Relaxed structures from a DFT study of a Si dangling bond (backed by three Si) near the interface of HfO2 on Si(001)

They can include metastable forms and reference structures, such as a clean host or a free molecule. Learned potentials proposed many of the starting structures, and made any amorphous part.

A reaction's end (FH3Hf39O90Si104), relaxed in HSE06:
237
Lattice="10.8885 0 0 0 10.8885 0 -0.3885 -0.5417 31.6355" pbc="T T T"
O 1.335 9.354 0.186
O 1.185 4.138 0.309
Si 7.64 8.394 0.403
Si 0.167 10.484 0.408
Si 5.372 10.722 0.448
Si 2.405 3.075 0.56
Si 5.835 4.973 0.739
Si 10.87 5.189 0.662
Si 2.395 8.226 0.713
Si 7.447 3.184 0.771
Si 1.235 1.316 1.691
Si 9.331 9.485 1.705
Si 6.538 1.34 1.87
Si 9.305 4.034 1.943
Si 3.977 4.108 1.939
Si 6.694 6.801 1.906
Si 3.932 9.511 1.893
Si 1.138 6.748 1.98
Si 8.018 -0.017 3.123
Si 2.55 0.02 3.186
Si 10.726 2.605 3.154
Si 5.28 8.128 3.237
Si 10.625 8.154 3.208
Si 5.214 2.662 3.295
Si 2.586 5.444 3.28
Si 8.048 5.478 3.303
Si 9.354 1.307 4.549
Si 1.19 4.017 4.534
Si 1.154 9.524 4.522
Si 6.665 9.517 4.532
Si 3.87 1.319 4.636
Si 6.625 4.067 4.577
Si 3.909 6.809 4.628
Si 9.379 6.809 4.661
Si 5.287 -0.041 5.919
Si 10.697 -0.038 5.925
Si 7.999 2.691 5.906
Si 10.754 5.399 5.926
Si 2.512 8.171 5.92
Si 7.982 8.17 5.948
Si 2.52 2.697 5.957
Si 5.264 5.417 5.952
Si 1.157 1.331 7.287
Si 6.635 1.332 7.284
Si 3.896 4.056 7.311
Si 9.362 4.052 7.263
Si 1.196 6.774 7.301
Si 6.626 6.796 7.287
Si 3.903 9.504 7.27
Si 9.346 9.505 7.314
Si 2.544 -0.021 8.614
Si 10.702 2.7 8.639
Si 8.005 5.427 8.606
Si 5.244 8.135 8.634
Si 7.981 -0.025 8.666
Si 5.268 2.686 8.651
Si 2.548 5.42 8.677
Si 10.703 8.126 8.654
Si 3.878 1.325 10
Si 9.352 1.351 10.003
Si 1.169 4.045 10.019
Si 6.649 4.082 9.965
Si 3.923 6.777 10.026
Si 9.343 6.754 10.012
Si 1.204 9.499 9.975
Si 6.589 9.492 10.005
Si 10.746 -0.013 11.318
Si 8.006 2.748 11.331
Si 7.927 8.086 11.339
Si 5.218 -0.037 11.366
Si 2.53 2.682 11.378
Si 5.291 5.397 11.361
Si 10.708 5.404 11.388
Si 2.552 8.151 11.351
Si 6.569 1.428 12.611
Si 9.332 9.494 12.56
Si 3.921 4.039 12.711
Si 1.227 6.767 12.702
Si 1.181 1.32 12.764
Si 9.351 4.055 12.777
Si 6.606 6.729 12.785
Si 3.874 9.483 12.771
Si 7.972 0.041 13.792
Si 10.659 8.136 13.919
Si -0.141 2.71 14.139
Si 5.255 2.695 14.111
Si 2.626 5.42 14.083
Si 5.206 8.082 14.127
Si 2.534 -0.026 14.159
Si 7.972 5.366 14.175
Si 6.671 9.589 15.138
Si 9.232 1.308 15.284
Si 9.44 6.759 15.377
Si 1.094 9.421 15.364
Si 3.952 1.299 15.538
Si 1.298 4.066 15.479
Si 6.579 4.021 15.579
Si 3.918 6.723 15.632
Si 8.106 8.344 16.419
Si 10.319 10.59 16.545
Si 1.912 7.581 16.564
Si 5.538 -0.017 16.731
Si 0.289 5.814 16.662
Si 7.668 2.289 16.751
Si 2.905 2.957 16.864
Si 5.141 5.196 17.092
O 9.175 9.479 17.184
O 6.62 1.111 17.288
O 6.976 7.662 17.32
O 4.019 4.017 17.527
H 8.364 2.83 17.943
O 10.604 0.402 18.006
O 4.987 9.904 17.95
F 1.947 8.088 18.096
O 2.335 2.314 18.247
O -0.043 5.399 18.184
O 5.736 5.744 18.513
Hf 5.996 7.997 19.043
Hf 9.24 10.232 19.306
O 7.739 8.972 19.412
Hf 1.005 1.406 19.455
O 3.966 7.888 19.605
O 1.688 10.341 19.58
Hf 3.686 9.99 19.709
O 10.575 2.842 19.783
O 8.087 0.889 19.884
O 4.333 1.061 19.949
O 8.592 6.148 19.856
O 5.979 3.011 20.049
Hf 10.123 4.859 19.955
Hf 3.953 3.171 20.236
O 10.123 8.756 20.314
O 2.499 4.57 20.493
Hf 6.842 4.955 20.459
O 5.508 9.738 20.615
O 8.517 3.779 20.65
O 6.539 7.117 20.744
O 10.488 0.387 20.771
Hf 6.251 0.897 20.781
O 2.1 1.995 21.058
O 4.829 5.059 21.066
Hf 3.352 6.623 21.144
Hf 8.397 7.853 21.179
Hf 9.218 2.011 21.376
O 0.351 5.284 21.536
Hf 0.869 9.587 21.476
O 1.533 7.654 21.588
O 2.969 10.064 21.641
O 7.634 9.888 21.895
O 7.326 1.932 22.193
O 4.058 2.884 22.254
Hf 1.665 3.821 22.285
O 4.44 7.666 22.339
O 9.151 6.361 22.427
O 6.914 4.941 22.507
O -0.217 2.828 22.557
O 5.252 0.471 22.651
Hf 3.203 0.867 22.744
Hf 5.71 9.115 22.759
O 3.047 5.443 22.938
O 10.199 8.745 22.858
Hf 0.171 6.776 23.001
Hf 5.027 4.539 23.233
O 1.096 -0.231 23.256
O 7.428 7.966 23.252
O 9.246 0.767 23.402
O 2.046 2.265 23.671
Hf 8.63 9.761 23.721
Hf 7.852 6.015 24.027
Hf 0.222 1.488 24.087
Hf 6.783 1.493 24.103
O 0.877 5.054 24.062
O 5.977 3.246 24.417
O 1.645 7.738 24.353
O 6.688 10.361 24.43
O 3.318 -0.248 24.497
O 5.753 5.995 24.525
O 9.947 6.656 24.846
O 4.99 8.592 24.764
Hf 2.626 6.003 24.951
O 3.68 4.258 25.092
O 8.562 4.423 25.229
Hf 1.675 9.588 25.268
O 0.265 2.864 25.545
O 5.142 1.334 25.608
O 8.873 9.614 25.712
O 0.744 0.41 25.79
O 7.997 1.516 25.772
Hf 10.531 4.807 25.774
O 7.67 7.047 25.852
Hf 4.801 10.273 25.899
Hf 5.696 7.257 26.109
Hf 4.403 3.005 26.398
O 3.675 6.835 26.493
O 1.429 5.666 26.551
Hf 9.431 7.775 26.574
O 0.362 8.725 26.734
O 3.072 9.495 26.786
Hf 7.823 3.287 26.865
O 5.96 4.175 26.915
O 6.242 9.191 27.058
Hf 8.038 -0.135 27.32
O 2.537 2.696 27.348
Hf 0.507 1.829 27.361
O 9.802 3.39 27.364
O 9.919 5.994 27.517
O 9.849 0.497 27.867
O 4.524 0.31 27.951
O 7.133 1.695 28.038
Hf 2.356 6.659 28.122
O 6.131 6.727 28.127
O 8.927 8.904 28.218
O 1.457 0.219 28.553
O 7.847 4.323 28.748
O 3.699 5.279 28.683
Hf -0.047 9.725 28.695
O 4.756 2.941 28.786
Hf 3.142 9.928 28.801
Hf 5.874 4.879 28.897
Hf 10.118 4.627 29.027
O 1.665 8.458 28.993
O 0.558 2.978 29.089
O 6.96 -0.452 29.192
Hf 2.532 3.614 29.165
O 1.23 5.36 29.189
Hf 6.376 8.478 29.184
Hf 5.664 1.156 29.283
O 4.4 8.453 29.261
O 7.489 7.373 30.515
O 10.235 10.243 30.526
O 4.462 -0.015 30.669
O 2.776 2.44 30.765
O 5.382 4.848 30.816
H 7.276 2.3 30.931
O 9.792 5.112 30.921
H 2.658 7.007 31.195
O 6.098 9.032 31.616
